Relaxed structures from a DFT study of the etch step *NH + HF(g) → F (on 1 Si) + *NH-H (HF splitting its H-F bond; once the site has reacted with 1 HF) on bare β-Si3N4(0001)

They can include metastable forms, forms that only their symmetry keeps from distorting, and reference structures, such as a clean host or a free molecule. Many lattices were held, and may come from another functional. Learned potentials proposed many of the starting structures, and made any amorphous part.

A slab (1 F, 19 H, 60 N and 45 Si atoms), relaxed in r2SCAN+rVV10 with the first 60 atoms held:
125
Lattice="13.1581 0 0 -6.5791 11.3953 0 0 0 22.5" pbc="T T F"
H 10.907 0.976 6
H 6.859 1.361 6
H 1.971 1.461 6
H 4.328 4.775 6
H 0.28 5.159 6
H 8.55 5.26 6
H -2.251 8.573 6
H 6.859 8.958 6
H 1.971 9.058 6
H 4.546 1.866 6.36
H -0.657 2.727 6.36
H 9.269 3.005 6.359
H -2.033 5.664 6.36
H 5.922 6.525 6.36
H 2.689 6.803 6.359
H 4.546 9.463 6.36
H -0.657 10.323 6.36
H -3.89 10.602 6.359
N 8.772 0 7.197
Si 10.487 0.212 7.197
Si 7.731 1.379 7.197
Si 1.52 2.207 7.197
N -0.203 2.392 7.197
N 4.609 2.426 7.197
N 8.752 2.779 7.197
N 2.193 3.798 7.197
Si 3.908 4.011 7.197
Si 1.152 5.177 7.197
Si 8.099 6.006 7.197
N -1.97 6.225 7.197
N 6.376 6.191 7.197
N 2.173 6.577 7.197
N -4.386 7.597 7.197
Si -2.672 7.809 7.197
Si 7.731 8.975 7.197
Si 1.52 9.804 7.197
N -0.203 9.989 7.197
N 4.609 10.023 7.197
N -4.406 10.375 7.197
N 4.386 0 8.649
N 10.985 1.02 8.649
N 1.97 1.372 8.649
N 6.783 1.406 8.649
Si 5.059 1.591 8.649
Si -1.152 2.42 8.649
Si 9.251 3.586 8.649
N -2.193 3.799 8.649
N 4.406 4.818 8.649
N 0.203 5.205 8.649
N 8.549 5.171 8.649
Si -1.52 5.389 8.649
Si 5.427 6.218 8.649
Si 2.672 7.384 8.649
N 4.386 7.597 8.649
N -2.173 8.617 8.649
N 1.97 8.969 8.649
N 6.782 9.003 8.649
Si 5.059 9.188 8.649
Si -1.152 10.017 8.649
Si -3.908 11.183 8.649
Si 10.501 0.184 10.072
Si 7.752 1.395 10.068
Si 1.485 2.208 10.072
N -0.235 2.358 10.113
N 4.649 2.412 10.112
N 8.734 2.82 10.109
N 2.193 3.796 10.119
Si 3.923 3.982 10.072
Si 1.17 5.205 10.072
Si 8.063 6.007 10.07
N -1.922 6.217 10.113
N 6.343 6.156 10.114
N 2.159 6.618 10.108
N -4.385 7.598 10.116
Si -2.657 7.776 10.066
Si 7.746 9.003 10.072
Si 1.502 9.789 10.114
N -0.229 9.954 10.113
N 4.652 10.012 10.111
N -4.415 10.417 10.114
N 2.197 11.386 10.114
N 10.895 1.037 11.538
N 6.816 1.318 11.536
N 2.012 1.431 11.544
N 4.333 4.811 11.546
N 0.234 5.115 11.542
N 8.601 5.247 11.541
N -2.249 8.626 11.541
N 6.817 8.928 11.545
N 4.385 0.003 11.608
Si 5.093 1.589 11.631
Si -1.183 2.406 11.632
Si 9.244 3.616 11.631
N 10.96 3.8 11.583
Si -1.494 5.371 11.633
Si 5.396 6.204 11.636
Si 2.668 7.403 11.638
N 4.384 7.6 11.58
N 1.953 9.005 11.597
Si 5.079 9.178 11.635
Si -1.188 10.015 11.57
Si -3.915 11.208 11.636
Si 7.987 1.461 12.758
Si 1.318 2.337 12.797
Si 3.869 3.759 12.794
Si 1.38 5.225 12.788
Si 7.899 6.151 12.79
Si -2.721 7.556 12.776
Si -5.205 9.06 12.792
Si 3.858 11.38 12.791
N -0.262 2.375 13.039
N 4.652 2.384 13.045
N 8.741 2.846 13.03
N -1.932 6.191 13.036
N 6.321 6.182 13.041
N 2.246 6.541 13.015
N -0.212 9.97 12.986
N 4.648 10.008 13.025
N -4.379 10.41 13.043
Si 1.478 9.785 13.059
N 8.769 0.015 13.23
N 2.192 3.76 13.262
N 8.767 7.592 13.253
H -0.666 10.406 13.784
F 1.891 9.034 14.376

A slab (2 F, 20 H, 60 N and 45 Si atoms), relaxed in r2SCAN+rVV10 with the first 60 atoms held:
127
Lattice="13.1581 0 0 -6.5791 11.3953 0 0 0 22.5" pbc="T T F"
H 10.907 0.976 6
H 6.859 1.361 6
H 1.971 1.461 6
H 4.328 4.775 6
H 0.28 5.159 6
H 8.55 5.26 6
H -2.251 8.573 6
H 6.859 8.958 6
H 1.971 9.058 6
H 4.546 1.866 6.36
H -0.657 2.727 6.36
H 9.269 3.005 6.359
H -2.033 5.664 6.36
H 5.922 6.525 6.36
H 2.689 6.803 6.359
H 4.546 9.463 6.36
H -0.657 10.323 6.36
H -3.89 10.602 6.359
N 8.772 0 7.197
Si 10.487 0.212 7.197
Si 7.731 1.379 7.197
Si 1.52 2.207 7.197
N -0.203 2.392 7.197
N 4.609 2.426 7.197
N 8.752 2.779 7.197
N 2.193 3.798 7.197
Si 3.908 4.011 7.197
Si 1.152 5.177 7.197
Si 8.099 6.006 7.197
N -1.97 6.225 7.197
N 6.376 6.191 7.197
N 2.173 6.577 7.197
N -4.386 7.597 7.197
Si -2.672 7.809 7.197
Si 7.731 8.975 7.197
Si 1.52 9.804 7.197
N -0.203 9.989 7.197
N 4.609 10.023 7.197
N -4.406 10.375 7.197
N 4.386 0 8.649
N 10.985 1.02 8.649
N 1.97 1.372 8.649
N 6.783 1.406 8.649
Si 5.059 1.591 8.649
Si -1.152 2.42 8.649
Si 9.251 3.586 8.649
N -2.193 3.799 8.649
N 4.406 4.818 8.649
N 0.203 5.205 8.649
N 8.549 5.171 8.649
Si -1.52 5.389 8.649
Si 5.427 6.218 8.649
Si 2.672 7.384 8.649
N 4.386 7.597 8.649
N -2.173 8.617 8.649
N 1.97 8.969 8.649
N 6.782 9.003 8.649
Si 5.059 9.188 8.649
Si -1.152 10.017 8.649
Si -3.908 11.183 8.649
Si 10.496 0.186 10.068
Si 7.745 1.4 10.084
Si 1.485 2.207 10.072
N -0.233 2.36 10.111
N 4.644 2.412 10.11
N 8.734 2.82 10.109
N 2.193 3.796 10.12
Si 3.922 3.983 10.07
Si 1.169 5.205 10.072
Si 8.065 6.005 10.07
N -1.922 6.218 10.112
N 6.344 6.156 10.114
N 2.16 6.618 10.109
N -4.386 7.598 10.115
Si -2.659 7.776 10.064
Si 7.745 9.002 10.072
Si 1.503 9.792 10.112
N -0.229 9.954 10.112
N 4.649 10.013 10.109
N -4.417 10.417 10.114
N 2.192 11.387 10.12
N 10.896 1.041 11.529
N 2.008 1.429 11.546
N 4.329 4.816 11.543
N 0.233 5.12 11.541
N 8.609 5.245 11.536
N -2.252 8.625 11.54
N 6.815 8.927 11.544
N 4.38 0 11.61
N 6.805 1.326 11.552
Si 5.083 1.588 11.627
Si -1.183 2.407 11.629
Si 9.248 3.606 11.635
N -2.194 3.802 11.581
Si -1.496 5.371 11.631
Si 5.398 6.205 11.635
Si 2.669 7.403 11.637
N 4.385 7.6 11.582
N 1.957 9.006 11.594
Si 5.077 9.182 11.634
Si -1.19 10.014 11.565
Si -3.92 11.206 11.637
Si 7.913 1.488 12.837
Si 1.314 2.341 12.795
Si 3.856 3.766 12.787
Si 1.374 5.234 12.788
Si 7.902 6.139 12.786
Si -2.723 7.552 12.772
Si -5.206 9.054 12.79
Si 3.847 11.384 12.771
N -0.266 2.374 13.041
N 4.624 2.384 13.036
N 8.719 2.862 13.026
N -1.927 6.192 13.038
N 6.324 6.176 13.041
N 2.241 6.549 13.019
Si 1.487 9.795 13.048
N -0.208 9.962 12.979
N 4.642 10.015 13.019
N -4.381 10.405 13.046
N 8.773 0.027 13.233
N 2.182 3.768 13.263
N 8.766 7.585 13.252
H -0.679 10.382 13.774
F 1.878 9.059 14.388
F 6.878 1.317 14.504
H 7.517 0.91 15.066

A slab (2 F, 20 H, 60 N and 45 Si atoms), relaxed in r2SCAN+rVV10 with the first 60 atoms held:
127
Lattice="13.1581 0 0 -6.5791 11.3953 0 0 0 22.5" pbc="T T F"
H 10.907 0.976 6
H 6.859 1.361 6
H 1.971 1.461 6
H 4.328 4.775 6
H 0.28 5.159 6
H 8.55 5.26 6
H -2.251 8.573 6
H 6.859 8.958 6
H 1.971 9.058 6
H 4.546 1.866 6.36
H -0.657 2.727 6.36
H 9.269 3.005 6.359
H -2.033 5.664 6.36
H 5.922 6.525 6.36
H 2.689 6.803 6.359
H 4.546 9.463 6.36
H -0.657 10.323 6.36
H -3.89 10.602 6.359
N 8.772 0 7.197
Si 10.487 0.212 7.197
Si 7.731 1.379 7.197
Si 1.52 2.207 7.197
N -0.203 2.392 7.197
N 4.609 2.426 7.197
N 8.752 2.779 7.197
N 2.193 3.798 7.197
Si 3.908 4.011 7.197
Si 1.152 5.177 7.197
Si 8.099 6.006 7.197
N -1.97 6.225 7.197
N 6.376 6.191 7.197
N 2.173 6.577 7.197
N -4.386 7.597 7.197
Si -2.672 7.809 7.197
Si 7.731 8.975 7.197
Si 1.52 9.804 7.197
N -0.203 9.989 7.197
N 4.609 10.023 7.197
N -4.406 10.375 7.197
N 4.386 0 8.649
N 10.985 1.02 8.649
N 1.97 1.372 8.649
N 6.783 1.406 8.649
Si 5.059 1.591 8.649
Si -1.152 2.42 8.649
Si 9.251 3.586 8.649
N -2.193 3.799 8.649
N 4.406 4.818 8.649
N 0.203 5.205 8.649
N 8.549 5.171 8.649
Si -1.52 5.389 8.649
Si 5.427 6.218 8.649
Si 2.672 7.384 8.649
N 4.386 7.597 8.649
N -2.173 8.617 8.649
N 1.97 8.969 8.649
N 6.782 9.003 8.649
Si 5.059 9.188 8.649
Si -1.152 10.017 8.649
Si -3.908 11.183 8.649
Si 10.485 0.184 10.066
Si 7.749 1.398 10.107
Si 1.476 2.205 10.072
N -0.236 2.366 10.115
N 4.621 2.414 10.109
N 8.736 2.815 10.101
N 2.188 3.797 10.143
Si 3.909 3.987 10.054
Si 1.162 5.211 10.075
Si 8.076 6.001 10.074
N -1.928 6.222 10.108
N 6.351 6.157 10.107
N 2.171 6.606 10.107
N -4.384 7.599 10.114
Si -2.66 7.782 10.066
Si 7.744 8.997 10.072
Si 1.497 9.785 10.12
N -0.24 9.956 10.119
N 4.647 10.012 10.104
N -4.415 10.418 10.117
N 2.185 11.375 10.11
N 10.89 1.036 11.516
N 4.361 4.81 11.515
N 0.208 5.134 11.535
N 8.614 5.239 11.534
N -2.261 8.635 11.544
N 6.815 8.918 11.541
N 2 1.43 11.556
N 6.805 1.351 11.553
Si 5.122 1.568 11.557
Si -1.218 2.403 11.621
N 10.944 3.799 11.574
Si -1.53 5.366 11.624
Si 5.424 6.224 11.626
Si 2.684 7.398 11.629
N 4.394 7.601 11.58
N 1.938 8.973 11.597
Si 5.075 9.196 11.634
Si -1.181 10.012 11.59
Si -3.933 11.198 11.643
N 4.375 0.016 11.664
Si 9.222 3.571 11.652
Si 1.256 2.315 12.79
Si 3.741 3.911 12.771
Si 1.304 5.231 12.808
Si 7.911 6.113 12.796
Si -2.725 7.556 12.778
Si -5.216 9.043 12.794
Si 3.816 11.388 12.767
Si 7.794 1.48 13.022
N -0.313 2.379 13.047
N 4.577 2.495 12.965
N 8.686 2.84 13.02
N -1.925 6.196 13.035
N 6.327 6.163 13.039
N 2.329 6.442 12.988
N -0.208 9.949 12.996
N 4.659 10.039 13.006
N -4.403 10.405 13.049
Si 1.496 9.801 13.059
N 8.763 0.008 13.19
N 2.117 3.749 13.289
N 8.762 7.578 13.253
H 4.463 1.92 13.793
H -0.605 10.489 13.76
F 6.729 1.299 14.219
F 1.907 8.976 14.338
